Relaxed crystal structures

BiP5 (P-1), relaxed in r2SCAN+rVV10:
{"group": "P-1", "cell": {"a": 10.508, "b": 5.793, "c": 5.716, "alpha": 83.68, "beta": 74.19, "gamma": 52.65}, "sites": [["Bi", "2i", 0.2666, 0.0704, 0.3036], ["P", "2i", 0.9263, 0.125, 0.1838], ["P", "2i", 0.5998, 0.134, 0.1819], ["P", "2i", 0.9727, 0.4482, 0.1913], ["P", "2i", 0.3314, 0.4595, 0.2244], ["P", "2i", 0.6653, 0.4362, 0.1601]]}
